Relaxed point defects in TeMg4Se3 (P3m1)

Each is one defect in a periodic cell, named by the atoms that it adds and removes. Nearby atoms may have rearranged, and its site needn't be the most stable one. Unless it was free, the lattice is the bulk crystal's, which may come from another functional.

Mg in place of one Te atom (Mg29Se21Te6, charge -4), loosely relaxed in r2SCAN+rVV10:
56
Lattice="-8.5899 -7.4391 0 -10.7374 3.7195 0 0 0 -13.9003" pbc="T T T"
Te -15.376 -3.925 -13.889
Te -10.73 -3.849 -13.846
Te -3.892 -0.134 -13.838
Te -13.044 -0.211 -13.7
Te -8.376 -0.099 -13.706
Mg -8.601 -5.681 -13.025
Mg -13.027 -5.015 -12.926
Mg -15.285 -1.44 -12.788
Mg -6.137 -1.35 -12.785
Mg -10.676 -1.32 -12.775
Mg -9.358 2.855 -12.688
Mg -1.452 -1.102 -12.584
Se -12.911 -4.923 -10.307
Se -8.6 -4.718 -10.257
Se -15.117 -1.262 -10.195
Se -6.369 -1.256 -10.2
Se -10.787 -1.182 -10.194
Se -8.492 2.457 -10.169
Se -2.257 -1.2 -10.077
Mg -8.562 -7.296 -9.937
Mg -8.553 -0.006 -9.56
Mg -10.759 -3.681 -9.514
Mg -12.971 0.039 -9.522
Mg -15.023 -3.721 -9.427
Mg -6.472 -3.692 -9.373
Mg -4.338 0.083 -9.414
Se -8.571 -7.352 -7.144
Se -10.768 -3.765 -6.945
Se -14.986 -3.626 -6.852
Se -8.593 0.032 -6.946
Se -12.86 0.051 -6.921
Se -6.405 -3.65 -6.793
Se -4.364 0.093 -6.848
Mg -10.724 -1.278 -6.232
Mg -2.101 -1.118 -6.225
Mg -8.633 2.573 -6.219
Mg -8.583 -4.969 -6.137
Mg -12.897 -4.899 -6.006
Mg -14.968 -1.15 -6.02
Mg -6.489 -1.16 -6.011
Se -10.703 -1.469 -3.725
Se -2.164 -1.07 -3.681
Se -8.548 2.621 -3.681
Se -8.507 -4.982 -3.578
Se -14.878 -1.065 -3.461
Se -6.561 -1.109 -3.451
Se -12.924 -4.927 -3.448
Mg -15.078 -3.592 -2.77
Mg -6.419 -3.645 -2.776
Mg -4.296 -0.01 -2.752
Mg -10.659 -3.827 -2.747
Mg -12.515 0.187 -2.727
Mg -8.901 0.172 -2.702
Mg -8.524 -7.373 -2.218
Mg -10.737 1.314 -0.725
Te -6.602 -3.782 -0.001

Mg in place of one Te atom (Mg29Se21Te6, charge +1, atomic moments summing to 0.3 μB), relaxed in r2SCAN+rVV10:
56
Lattice="-8.5899 -7.4391 0 -10.7374 3.7195 0 0 0 -13.9003" pbc="T T T"
Te -6.627 -3.871 -13.853
Te -15.303 -3.663 -13.863
Te -10.734 -3.921 -13.794
Te -4.128 -0.125 -13.808
Te -12.757 0.132 -13.828
Te -8.58 0.19 -13.78
Mg -13.066 -5.018 -12.823
Mg -10.654 -1.343 -12.816
Mg -6.448 -1.258 -12.802
Mg -14.982 -1.108 -12.809
Mg -1.675 -1.016 -12.724
Mg -8.704 -5.514 -12.622
Mg -9.115 2.702 -12.583
Se -12.951 -4.967 -10.251
Se -10.743 -1.276 -10.242
Se -6.476 -1.272 -10.239
Se -15.047 -1.242 -10.243
Se -8.609 -5.009 -10.081
Se -2.153 -1.241 -10.139
Se -8.638 2.48 -10.051
Mg -10.794 -3.741 -9.468
Mg -12.885 -0.033 -9.482
Mg -4.343 -0.009 -9.488
Mg -15.049 -3.704 -9.426
Mg -6.437 -3.73 -9.435
Mg -8.616 -0.048 -9.436
Mg -0.048 -0.029 -9.304
Se -10.779 -3.722 -6.878
Se -12.895 -0.067 -6.898
Se -4.374 0.021 -6.907
Se -15.028 -3.707 -6.841
Se -6.41 -3.697 -6.849
Se -8.629 -0.044 -6.849
Se -0.05 -0.016 -6.635
Mg -8.592 -4.838 -6.158
Mg -2.334 -1.339 -6.183
Mg -12.896 -4.969 -6.087
Mg -10.765 -1.266 -6.055
Mg -15.033 -1.244 -6.061
Mg -6.472 -1.225 -6.065
Mg -8.515 2.415 -6.138
Mg -0.133 -0.047 -3.924
Se -2.283 -1.315 -3.599
Se -12.869 -4.982 -3.503
Se -8.555 -4.937 -3.529
Se -10.745 -1.282 -3.47
Se -15.046 -1.234 -3.473
Se -6.491 -1.166 -3.476
Se -8.603 2.511 -3.506
Mg -14.974 -3.722 -2.788
Mg -6.409 -3.619 -2.775
Mg -10.743 -3.757 -2.683
Mg -12.871 -0.025 -2.71
Mg -8.657 0.013 -2.668
Mg -4.315 0.003 -2.69
Mg -18.047 -2.935 -1.223

Mg in place of one Te atom (Mg29Se21Te6, charge -1, atomic moments summing to 0.3 μB), loosely relaxed in r2SCAN+rVV10:
56
Lattice="-8.5899 -7.4391 0 -10.7374 3.7195 0 0 0 -13.9003" pbc="T T T"
Te -10.91 -3.716 -13.88
Te -8.432 -0.039 -13.883
Te -6.688 -3.93 -13.817
Te -15.404 -3.77 -13.817
Te -4.006 -0.095 -13.829
Te -12.838 0.213 -13.841
Mg -13.099 -5.02 -12.867
Mg -6.266 -1.351 -12.851
Mg -15.001 -1.189 -12.877
Mg -10.707 -1.197 -12.884
Mg -1.328 -0.815 -12.849
Mg -8.999 -5.212 -12.487
Mg -9.083 2.274 -12.449
Se -12.901 -4.952 -10.285
Se -15.004 -1.235 -10.284
Se -10.731 -1.207 -10.286
Se -6.396 -1.249 -10.273
Se -2.136 -1.209 -10.252
Se -8.614 -4.86 -9.974
Se -8.531 2.423 -9.95
Mg -8.603 -7.433 -9.48
Mg -6.367 -3.693 -9.453
Mg -12.873 0.049 -9.51
Mg -4.267 0.01 -9.486
Mg -14.979 -3.685 -9.435
Mg -10.826 -3.649 -9.439
Mg -8.556 -0.104 -9.42
Se -15.013 -3.679 -6.869
Se -10.85 -3.691 -6.88
Se -6.382 -3.707 -6.882
Se -8.59 -0.113 -6.863
Se -12.9 -0.008 -6.919
Se -4.338 0.022 -6.902
Se -0.025 0.003 -6.883
Mg -8.622 -4.897 -6.295
Mg -8.579 2.43 -6.294
Mg -2.186 -1.241 -6.184
Mg -10.782 -1.237 -6.07
Mg -12.936 -4.971 -6.045
Mg -6.422 -1.264 -6.036
Mg -15.017 -1.229 -6.036
Se -8.688 -4.866 -3.742
Se -8.587 2.37 -3.739
Se -2.211 -1.273 -3.626
Se -12.971 -4.979 -3.473
Se -15.078 -1.266 -3.454
Se -6.44 -1.29 -3.464
Se -10.793 -1.243 -3.501
Mg -8.611 -7.431 -3.012
Mg -15.176 -3.778 -2.757
Mg -6.555 -3.798 -2.75
Mg -10.793 -3.741 -2.784
Mg -8.608 -0.02 -2.789
Mg -12.919 0.018 -2.71
Mg -4.288 -0.029 -2.707
Mg -18.356 -3.149 -0.488

Mg in place of one Te atom (Mg29Se21Te6, charge -3, atomic moments summing to 0.2 μB), loosely relaxed in r2SCAN+rVV10:
56
Lattice="-8.5899 -7.4391 0 -10.7374 3.7195 0 0 0 -13.9003" pbc="T T T"
Te -15.385 -3.921 -13.864
Te -6.599 -3.796 -13.873
Te -10.754 -3.82 -13.838
Te -13.007 -0.159 -13.79
Te -8.369 -0.101 -13.814
Te -3.894 -0.117 -13.825
Mg -8.641 -5.684 -13.077
Mg -13.029 -5.007 -12.899
Mg -15.224 -1.416 -12.816
Mg -10.663 -1.293 -12.81
Mg -6.145 -1.343 -12.801
Mg -9.331 2.806 -12.668
Mg -1.435 -1.06 -12.627
Se -12.901 -4.926 -10.288
Se -8.605 -4.802 -10.282
Se -15.079 -1.248 -10.222
Se -10.765 -1.19 -10.227
Se -6.407 -1.233 -10.22
Se -2.244 -1.226 -10.109
Se -8.507 2.464 -10.144
Mg -8.582 -7.348 -9.791
Mg -10.734 -3.69 -9.511
Mg -12.934 0.025 -9.487
Mg -8.576 0.002 -9.498
Mg -15.014 -3.711 -9.431
Mg -6.481 -3.704 -9.446
Mg -4.33 0.065 -9.432
Se -8.582 -7.369 -7.08
Se -10.764 -3.717 -6.922
Se -6.418 -3.666 -6.86
Se -15 -3.649 -6.856
Se -12.869 0.032 -6.892
Se -8.592 0.016 -6.897
Se -4.332 0.083 -6.86
Mg -8.591 -4.951 -6.151
Mg -2.11 -1.15 -6.185
Mg -8.627 2.552 -6.185
Mg -10.731 -1.251 -6.132
Mg -15.007 -1.173 -6.066
Mg -6.45 -1.188 -6.065
Mg -12.89 -4.902 -6.034
Se -8.571 -4.903 -3.592
Se -10.72 -1.292 -3.59
Se -2.13 -1.128 -3.632
Se -8.591 2.578 -3.635
Se -12.911 -4.912 -3.468
Se -6.448 -1.158 -3.497
Se -14.979 -1.145 -3.499
Mg -15.096 -3.661 -2.756
Mg -8.644 0.108 -2.752
Mg -10.703 -3.723 -2.724
Mg -6.452 -3.67 -2.745
Mg -4.234 0.012 -2.735
Mg -12.777 0.126 -2.744
Mg -8.561 -7.249 -2.188
Mg -10.704 1.38 -0.808

One interstitial Mg atom (Mg57Se42Te14, charge +2), relaxed in r2SCAN+rVV10:
113
Lattice="0 -14.8782 0 -15.0323 3.7195 0 -6.4424 -3.7195 -13.9003" pbc="T T T"
Te -21.451 -14.864 -13.89
Te -17.183 -14.857 -13.898
Te -19.323 -11.152 -13.898
Te -15.053 -3.7 -13.896
Mg -10.73 -16.069 -12.806
Mg -6.421 -16.103 -12.756
Mg -17.189 -12.389 -12.757
Mg -12.892 -12.421 -12.777
Mg -8.58 -12.429 -12.79
Mg -19.32 -8.679 -12.781
Mg -15.068 -8.709 -12.797
Mg -10.732 -8.732 -12.796
Mg -6.391 -8.699 -12.81
Mg -17.206 -4.952 -12.788
Mg -12.92 -4.935 -12.799
Mg -8.547 -4.933 -12.778
Mg -15.059 -1.221 -12.761
Mg -19.303 -1.221 -12.75
Se -10.718 -16.14 -10.26
Se -10.741 -8.678 -10.261
Se -6.451 -8.658 -10.264
Se -12.873 -4.979 -10.264
Se -6.434 -16.127 -10.187
Se -17.188 -12.401 -10.184
Se -12.892 -12.395 -10.221
Se -8.597 -12.413 -10.232
Se -19.327 -8.679 -10.212
Se -15.017 -8.681 -10.249
Se -17.193 -4.95 -10.231
Se -8.597 -4.966 -10.234
Se -19.327 -1.227 -10.182
Se -15.029 -1.239 -10.199
Mg -12.863 -14.879 -9.487
Mg -10.739 -11.169 -9.466
Mg -6.457 -11.148 -9.496
Mg -8.598 -7.453 -9.471
Mg -17.171 -7.431 -9.486
Mg -12.884 -7.449 -9.455
Mg -15.032 -3.732 -9.488
Mg -10.748 -3.724 -9.467
Mg -8.581 -14.886 -9.445
Mg -19.327 -11.152 -9.425
Mg -15.038 -11.162 -9.442
Mg -19.334 -3.71 -9.448
Mg -6.445 -3.722 -9.428
Mg -17.172 0 -9.42
Se -8.555 -14.89 -6.862
Se -15.055 -11.172 -6.858
Se -10.745 -11.175 -6.902
Se -6.472 -11.132 -6.927
Se -12.892 -7.465 -6.898
Se -8.618 -7.467 -6.917
Se -17.163 -7.415 -6.919
Se -4.309 -7.417 -6.864
Se -15.02 -3.747 -6.927
Se -10.769 -3.721 -6.911
Se -12.835 0.002 -6.921
Se -4.295 -14.859 -6.825
Se -6.464 -3.738 -6.833
Se -17.156 -0.016 -6.822
Mg -4.304 -12.32 -6.22
Mg -8.654 -5.001 -6.199
Mg -17.178 -4.942 -6.153
Mg -14.953 -1.276 -6.217
Mg -17.191 -12.41 -6.119
Mg -12.886 -12.406 -6.14
Mg -8.595 -12.395 -6.137
Mg -15.046 -8.682 -6.129
Mg -10.756 -8.71 -6.128
Mg -6.462 -8.669 -6.139
Mg -12.895 -4.992 -6.14
Mg -4.294 -4.947 -6.12
Mg -6.425 -1.255 -6.118
Mg -10.713 -1.248 -6.136
Se -12.923 -12.422 -3.565
Se -8.584 -12.421 -3.559
Se -4.312 -12.178 -3.638
Se -15.085 -8.71 -3.557
Se -10.782 -8.748 -3.56
Se -6.465 -8.614 -3.564
Se -2.162 -8.603 -3.577
Se -8.767 -5.068 -3.625
Se -12.903 -5.034 -3.57
Se -14.829 -1.344 -3.636
Se -10.656 -1.271 -3.562
Se -4.286 -4.827 -3.468
Se -6.316 -1.312 -3.463
Se -2.258 -1.309 -3.464
Mg -4.285 -14.578 -3.007
Mg -6.695 -3.875 -2.978
Mg -1.878 -3.875 -2.993
Mg -15.043 -11.17 -2.77
Mg -10.763 -11.209 -2.792
Mg -6.509 -11.08 -2.795
Mg -2.119 -11.07 -2.811
Mg -12.913 -7.504 -2.789
Mg -8.666 -7.518 -2.783
Mg -4.312 -7.418 -2.782
Mg -15 -3.786 -2.796
Mg -10.824 -3.736 -2.795
Mg -12.773 0.001 -2.8
Mg -8.552 -0.003 -2.771
Mg -4.285 -2.473 -1.624
Te -6.418 -3.711 -0.124
Te -2.163 -3.706 -0.123
Te -4.289 -0.022 -0.129
Te -6.455 -11.184 -0.006
Te -2.129 -11.185 -0.024
Te -4.294 -7.472 -0.009
Te -8.583 -7.448 0.001
Te -0.005 -7.441 -0.008
Te -10.729 -3.707 -0.007
Te -12.891 0.037 -0.016
